Relaxed structures: Ti3C2O

One point defect at a time was put into Ti3C2O: C vacancy (site 3 of 3); Ti vacancy (site 1 of 2); Ti vacancy (site 2 of 2). The perfect cell has 36 atoms. Its lattice was held, and the atoms relaxed.

Ti3C2O (C2/m), relaxed in r2SCAN+D3(BJ):
{"group": "C2/m", "cell": {"a": 5.252, "b": 9.085, "c": 5.274, "beta": 109.51}, "sites": [["C", "2a", 0, 0, 0], ["C", "2d", 0, 0.5, 0.5], ["C", "4g", 0, 0.3332, 0], ["O", "4h", 0, 0.166, 0.5], ["Ti", "4i", 0.2366, 0.5, 0.2439], ["Ti", "8j", 0.2486, 0.3385, 0.7634]]}

A neutral C vacancy (site 3 of 3) in Ti3C2O (C2/m), 36-atom cell, relaxed in r2SCAN:
35
Lattice="0.8729 -4.5621 4.9943 0.8729 4.5621 4.9943 -7.0389 0 5.0006" pbc="T T T"
O -0.882 -1.496 2.498
O -0.882 1.514 2.498
Ti -2.55 -1.467 3.722
Ti 0.055 0.017 3.803
Ti -2.682 1.468 3.82
Ti -0.029 3.081 3.819
C -7.025 -0.017 5.011
C -1.778 -0.017 4.986
C -4.402 1.509 4.998
C -1.767 3.035 4.99
Ti -0.863 -1.482 6.172
Ti -6.121 1.468 6.177
Ti -0.865 1.452 6.16
Ti -6.253 -1.467 6.275
Ti -3.531 0.077 6.267
O -5.253 -3.05 7.499
O -2.662 -1.531 7.477
C -5.273 -0.006 7.497
C -0.009 -0.001 7.492
O -2.677 1.512 7.492
O -5.268 3.032 7.514
C -2.657 4.556 7.495
Ti -4.399 -4.485 8.724
Ti -4.43 -1.481 8.817
Ti -1.714 0.001 8.779
Ti -4.473 1.432 8.752
Ti 0.847 1.452 8.825
C -6.164 -1.527 10.001
C -3.529 0.025 9.993
C -6.144 1.537 10.002
C -0.914 1.537 9.984
Ti -2.627 -1.481 11.169
Ti -5.343 0.001 11.206
Ti -0.074 0.017 11.182
Ti -2.584 1.432 11.233

A neutral C vacancy (site 3 of 3) in Ti3C2O (C2/m), 36-atom cell, relaxed in PBEsol:
35
Lattice="0.8665 -4.5289 4.9562 0.8665 4.5289 4.9562 -6.9874 0 4.9625" pbc="T T T"
O -0.876 -1.486 2.479
O -0.876 1.505 2.479
Ti -2.529 -1.464 3.684
Ti 0.048 0.016 3.773
Ti -2.659 1.463 3.783
Ti -0.024 3.053 3.783
C -1.765 -0.016 4.948
C -6.974 -0.016 4.973
C -4.369 1.497 4.96
C -1.754 3.012 4.952
Ti -0.861 -1.476 6.131
Ti -0.864 1.449 6.122
Ti -6.08 1.463 6.137
Ti -6.21 -1.464 6.237
Ti -3.496 0.077 6.224
O -5.215 -3.025 7.441
O -2.641 -1.52 7.42
C -5.235 -0.005 7.44
C -0.009 -0.002 7.435
O -2.657 1.504 7.436
O -5.231 3.009 7.457
Ti -4.376 -4.452 8.653
Ti -4.394 -1.475 8.741
Ti -1.712 -0.001 8.708
Ti -4.438 1.428 8.682
Ti 0.845 1.449 8.748
C -6.119 -1.517 9.925
C -3.503 0.024 9.917
C -6.1 1.524 9.926
C -0.905 1.524 9.908
Ti -2.611 -1.475 11.092
Ti -5.294 -0.001 11.125
Ti -0.066 0.016 11.098
Ti -2.568 1.428 11.151
C -1.771 -0.005 12.393

A neutral C vacancy (site 3 of 3) in Ti3C2O (C2/m), 36-atom cell, relaxed in r2SCAN+D3(BJ):
35
Lattice="0.869 -4.5426 4.9705 0.869 4.5426 4.9705 -7.0089 0 4.9771" pbc="T T T"
O -0.878 -1.492 2.486
O -0.878 1.508 2.486
Ti -2.545 -1.463 3.706
Ti 0.053 0.016 3.783
Ti -2.67 1.463 3.8
Ti -0.028 3.066 3.798
C -1.771 -0.017 4.963
C -4.383 1.503 4.975
C -1.759 3.022 4.967
Ti -0.86 -1.477 6.145
Ti -0.863 1.449 6.134
Ti -6.221 -1.463 6.244
Ti -3.517 0.071 6.235
Ti -6.096 1.463 6.15
O -2.65 -1.524 7.442
O -5.233 -3.035 7.463
C -5.25 -0.005 7.461
C -0.01 -0.001 7.457
O -2.664 1.507 7.457
O -5.247 3.019 7.478
Ti -4.38 -4.472 8.685
Ti -1.711 0.001 8.737
Ti -4.45 1.431 8.71
Ti -4.41 -1.476 8.772
Ti 0.844 1.449 8.779
C -3.514 0.025 9.945
C -0.911 1.53 9.937
C -6.138 -1.521 9.953
C -6.117 1.53 9.954
C -6.126 4.526 9.957
Ti -2.618 -1.476 11.118
Ti -0.072 0.016 11.13
Ti -5.317 0.001 11.154
Ti -2.578 1.431 11.181
C -1.778 -0.005 12.429

A neutral Ti vacancy (site 1 of 2) in Ti3C2O (C2/m), 36-atom cell, relaxed in r2SCAN:
35
Lattice="0.8729 -4.5621 4.9943 0.8729 4.5621 4.9943 -7.0389 0 5.0006" pbc="T T T"
C 0.002 0 0.014
Ti -1.771 0 1.267
C -3.515 0 2.505
Ti -0.024 -3.044 3.808
Ti -2.62 -1.459 3.795
Ti -5.218 0 3.805
Ti -2.62 1.459 3.795
Ti -0.024 3.044 3.808
C -4.401 -1.52 4.998
C -1.824 0 5.001
C -4.401 1.52 4.998
Ti -0.839 -1.472 6.145
Ti -0.839 1.472 6.145
Ti -3.559 0 6.221
Ti -6.148 -1.442 6.264
Ti -6.148 1.442 6.264
O -0.075 -2.952 7.424
C -5.233 0 7.446
O -0.075 2.952 7.424
O -5.281 -3.035 7.518
O -2.64 -1.511 7.486
C -0.007 0 7.476
O -2.64 1.511 7.486
O -5.281 3.035 7.518
Ti -4.502 -1.476 8.83
Ti -1.704 0 8.759
Ti -4.502 1.476 8.83
C -6.137 -1.566 10.037
C -0.886 -1.52 9.981
C -3.541 0 9.995
C -0.886 1.52 9.981
C -6.137 1.566 10.037
Ti -2.616 -1.485 11.165
Ti -5.377 0 11.172
Ti -2.616 1.485 11.165

A neutral Ti vacancy (site 1 of 2) in Ti3C2O (C2/m), 36-atom cell, relaxed in PBEsol:
35
Lattice="0.8665 -4.5289 4.9562 0.8665 4.5289 4.9562 -6.9874 0 4.9625" pbc="T T T"
C 0.002 0 0.009
Ti -1.752 0 1.257
C -3.49 0 2.486
Ti -0.022 -3.018 3.77
Ti -2.603 -1.456 3.763
Ti -5.189 0 3.772
Ti -2.603 1.456 3.763
Ti -0.022 3.018 3.77
C -4.369 -1.51 4.96
C -1.803 0 4.961
C -4.369 1.51 4.96
Ti -0.839 -1.464 6.107
Ti -0.839 1.464 6.107
Ti -6.106 -1.441 6.216
Ti -3.529 0 6.175
Ti -6.106 1.441 6.216
O -0.068 -2.941 7.374
O -2.62 -1.503 7.431
C -5.203 0 7.394
C -0.007 0 7.422
O -2.62 1.503 7.431
O -0.068 2.941 7.374
O -5.241 -3.015 7.457
O -5.241 3.015 7.457
Ti -1.7 0 8.694
Ti -4.458 -1.471 8.754
Ti -4.458 1.471 8.754
C -0.879 -1.508 9.908
C -3.512 0 9.919
C -0.879 1.508 9.908
C -6.098 -1.545 9.952
C -6.098 1.545 9.952
Ti -2.601 -1.479 11.09
Ti -5.327 0 11.091
Ti -2.601 1.479 11.09

A neutral Ti vacancy (site 1 of 2) in Ti3C2O (C2/m), 36-atom cell, relaxed in r2SCAN+D3(BJ):
35
Lattice="0.869 -4.5426 4.9705 0.869 4.5426 4.9705 -7.0089 0 4.9771" pbc="T T T"
C 0.002 0 0.012
Ti -1.76 0 1.263
C -3.5 0 2.493
Ti -0.024 -3.028 3.787
Ti -2.608 -1.455 3.775
Ti -5.198 0 3.785
Ti -2.608 1.455 3.775
Ti -0.024 3.028 3.787
C -4.382 -1.514 4.974
C -1.812 0 4.976
C -4.382 1.514 4.974
Ti -0.839 -1.465 6.117
Ti -0.839 1.465 6.117
Ti -6.124 -1.439 6.237
Ti -3.544 0 6.192
Ti -6.124 1.439 6.237
O -0.071 -2.944 7.393
C -5.214 0 7.413
C -0.008 0 7.441
O -0.071 2.944 7.393
O -5.258 -3.023 7.479
O -2.629 -1.505 7.452
O -2.629 1.505 7.452
O -5.258 3.023 7.479
Ti -1.699 0 8.717
Ti -4.481 -1.471 8.785
Ti -4.481 1.471 8.785
C -0.883 -1.513 9.935
C -3.526 0 9.948
C -0.883 1.513 9.935
C -6.113 -1.556 9.987
C -6.113 1.556 9.987
Ti -2.606 -1.48 11.115
Ti -5.353 0 11.12
Ti -2.606 1.48 11.115

A neutral Ti vacancy (site 2 of 2) in Ti3C2O (C2/m), 36-atom cell, relaxed in r2SCAN:
35
Lattice="0.8729 -4.5621 4.9943 0.8729 4.5621 4.9943 -7.0389 0 5.0006" pbc="T T T"
O -0.872 -1.517 2.497
C -3.524 0.006 2.511
Ti 0.009 -3.067 3.787
Ti -2.686 -1.473 3.841
Ti 0.108 -0.053 3.755
Ti -2.699 1.498 3.837
C -4.408 -1.516 5.009
C 0.815 -1.528 5.008
C -1.762 0.004 4.993
C -4.369 1.476 5.028
Ti -6.113 -1.474 6.206
Ti -0.879 -1.473 6.196
Ti -0.849 1.47 6.172
Ti -3.52 -3.035 6.28
Ti -3.592 -0.028 6.295
O -2.542 -1.516 7.444
C -5.31 0.049 7.444
O -0.018 -3.04 7.488
C -0.011 -0.001 7.493
O -2.652 1.503 7.519
Ti -4.353 -4.502 8.778
Ti 0.836 -1.478 8.788
Ti -1.767 -0.015 8.796
Ti -4.407 1.423 8.809
C -0.896 -1.513 10.001
C -3.492 0.052 10.034
C -6.16 1.503 9.979
C -0.894 1.518 9.994
Ti -5.239 -3.039 11.117
Ti -2.671 -1.456 11.155
Ti -5.316 -0.041 11.158
Ti -0.079 0.02 11.207
O -4.468 1.417 12.436
O -4.417 -1.509 12.459
C -5.292 0.004 14.98

A neutral Ti vacancy (site 2 of 2) in Ti3C2O (C2/m), 36-atom cell, relaxed in PBEsol:
35
Lattice="0.8665 -4.5289 4.9562 0.8665 4.5289 4.9562 -6.9874 0 4.9625" pbc="T T T"
O -0.87 -1.507 2.479
C -3.497 0.005 2.491
Ti 0.092 -0.046 3.727
Ti 0.009 -3.041 3.752
Ti -2.662 -1.468 3.802
Ti -2.676 1.491 3.798
C -4.376 -1.505 4.968
C 0.823 -1.519 4.962
C -1.749 0.003 4.954
C -4.343 1.474 4.981
C -1.755 3.026 4.968
Ti -0.848 1.466 6.133
Ti -3.496 -3.01 6.232
Ti -6.072 -1.471 6.167
Ti -0.871 -1.469 6.15
Ti -3.555 -0.025 6.241
O -0.016 -3.018 7.431
O -2.534 -1.508 7.389
C -5.266 0.04 7.396
C -0.011 -0.002 7.436
O -2.63 1.497 7.458
Ti -4.328 -4.474 8.711
Ti 0.836 -1.473 8.718
Ti -1.759 -0.016 8.723
Ti -4.374 1.425 8.735
C -3.473 0.04 9.948
C -6.115 1.496 9.906
C -0.888 1.508 9.917
Ti -5.206 -3.016 11.046
Ti -2.651 -1.453 11.082
Ti -5.273 -0.038 11.078
Ti -0.07 0.016 11.123
O -4.428 1.417 12.346
O -4.383 -1.498 12.372
C -5.253 0.003 14.869

A neutral Ti vacancy (site 2 of 2) in Ti3C2O (C2/m), 36-atom cell, relaxed in r2SCAN+D3(BJ):
35
Lattice="0.869 -4.5426 4.9705 0.869 4.5426 4.9705 -7.0089 0 4.9771" pbc="T T T"
O -0.87 -1.512 2.485
C -3.508 0.006 2.499
Ti 0.104 -0.051 3.736
Ti 0.01 -3.052 3.767
Ti -2.673 -1.469 3.819
Ti -2.688 1.494 3.815
C -4.389 -1.51 4.985
C 0.815 -1.522 4.981
C -1.754 0.004 4.968
C -4.353 1.473 5.001
Ti -0.848 1.466 6.145
Ti -6.085 -1.471 6.182
Ti -0.874 -1.469 6.166
Ti -3.507 -3.021 6.251
Ti -3.574 -0.028 6.265
O -2.537 -1.511 7.412
C -5.285 0.045 7.412
O -0.017 -3.027 7.453
C -0.011 -0.002 7.457
O -2.639 1.5 7.48
Ti -4.337 -4.484 8.736
Ti 0.835 -1.473 8.746
Ti -1.762 -0.015 8.753
Ti -4.389 1.419 8.764
C -6.134 1.498 9.932
C -0.891 1.512 9.946
C -0.892 -1.507 9.953
C -3.48 0.048 9.984
Ti -5.218 -3.025 11.068
Ti -2.661 -1.453 11.105
Ti -5.292 -0.041 11.105
Ti -0.078 0.019 11.155
O -4.398 -1.503 12.404
O -4.447 1.417 12.38
C -5.27 0.003 14.911
